Relaxed surfaces of YCuGa (Pnma)

Miller indices refer to the conventional cell with roughly a = 7.0 Å, b = 4.4 Å, c = 7.5 Å. A slab's termination, or an adsorbate's site, needn't be the most stable one. Unless it was free, the lattice is the bulk crystal's, which may come from another functional.

A (010) slab (8 Cu, 8 Ga and 8 Y atoms), relaxed in RPBE with the first 12 atoms held:
24
Lattice="7.1358 0 0 0 7.5391 0 0 0 21.916" pbc="T T F"
Ga 2.134 0.649 9.855
Cu 5.023 0.624 9.855
Cu 1.455 3.146 9.855
Ga 5.702 3.121 9.855
Y 3.528 5.387 9.855
Y 7.096 5.922 9.855
Y 0.04 1.617 12.061
Y 3.607 2.152 12.061
Ga 1.434 4.418 12.061
Cu 5.681 4.393 12.061
Cu 2.113 6.915 12.061
Ga 5.002 6.89 12.061
Ga 1.18 4.308 7.49
Ga 4.748 7.001 7.49
Cu 5.684 4.59 7.736
Cu 2.116 6.719 7.736
Y 7.128 1.487 7.76
Y 3.56 2.282 7.76
Cu 5.02 0.82 14.18
Cu 1.452 2.949 14.18
Y 3.576 5.257 14.156
Y 0.008 6.052 14.156
Ga 2.388 0.538 14.426
Ga 5.956 3.231 14.426

A (010) slab with CO added as an adsorbate (1 C, 8 Cu, 8 Ga, 1 O and 8 Y atoms), relaxed in RPBE with the first 12 atoms held:
26
Lattice="7.1358 0 0 0 7.5391 0 0 0 21.916" pbc="T T F"
Ga 1.18 4.308 6.24
Ga 4.748 7.001 6.24
Y 7.128 1.487 6.51
Y 3.56 2.282 6.51
Cu 5.684 4.59 6.486
Cu 2.116 6.719 6.486
Ga 2.134 0.649 8.605
Cu 5.023 0.624 8.605
Cu 1.455 3.146 8.605
Ga 5.702 3.121 8.605
Y 3.528 5.387 8.605
Y 7.096 5.922 8.605
Y 0.026 1.541 10.515
Y 3.577 2.136 10.809
Cu 5.804 4.427 10.816
Ga 1.405 4.394 10.935
Cu 2.3 6.901 10.871
Ga 4.979 6.891 10.99
Cu 5.542 1.32 12.856
Cu 1.428 1.803 12.942
Y 0.252 6.457 12.881
Ga 6.795 3.563 13.057
Y 3.787 4.622 13.062
C 3.548 2.209 13.264
Ga 3.253 7.533 13.303
O 3.551 2.869 14.404

A (010) slab with CO added as an adsorbate (1 C, 8 Cu, 8 Ga, 1 O and 8 Y atoms), relaxed in RPBE with the first 12 atoms held:
26
Lattice="7.1358 0 0 0 7.5391 0 0 0 21.916" pbc="T T F"
Ga 1.18 4.308 6.24
Ga 4.748 7.001 6.24
Y 7.128 1.487 6.51
Y 3.56 2.282 6.51
Cu 5.684 4.59 6.486
Cu 2.116 6.719 6.486
Ga 2.134 0.649 8.605
Cu 5.023 0.624 8.605
Cu 1.455 3.146 8.605
Ga 5.702 3.121 8.605
Y 3.528 5.387 8.605
Y 7.096 5.922 8.605
Y 0.006 1.481 10.563
Y 3.611 2.225 10.657
Cu 5.717 4.44 10.8
Cu 2.222 6.901 10.852
Ga 1.33 4.434 10.957
Ga 4.951 6.901 10.97
Cu 5.461 1.146 12.879
Cu 1.514 2.121 12.973
Y 3.593 4.9 13.039
Ga 3.13 0.283 13.102
Ga 6.264 3.477 13.144
Y 0.294 6.335 13.099
C 1.144 4.047 13.189
O 1.679 4.862 14.184

A (010) slab (8 Cu, 8 Ga and 8 Y atoms), relaxed in RPBE with the first 12 atoms held:
24
Lattice="7.1358 0 0 0 7.5391 0 0 0 21.916" pbc="T T F"
Ga 1.18 4.308 6.24
Ga 4.748 7.001 6.24
Y 7.128 1.487 6.51
Y 3.56 2.282 6.51
Cu 5.684 4.59 6.486
Cu 2.116 6.719 6.486
Ga 2.134 0.649 8.605
Cu 5.023 0.624 8.605
Cu 1.455 3.146 8.605
Ga 5.702 3.121 8.605
Y 3.528 5.387 8.605
Y 7.096 5.922 8.605
Y 0.038 1.555 10.703
Y 3.606 2.215 10.701
Cu 5.762 4.422 10.827
Cu 2.194 6.885 10.827
Ga 1.381 4.396 10.883
Ga 4.949 6.912 10.884
Cu 5.152 0.981 12.91
Cu 1.584 2.787 12.909
Y 3.641 5.107 12.899
Y 0.072 6.2 12.899
Ga 2.629 0.457 13.165
Ga 6.196 3.31 13.165
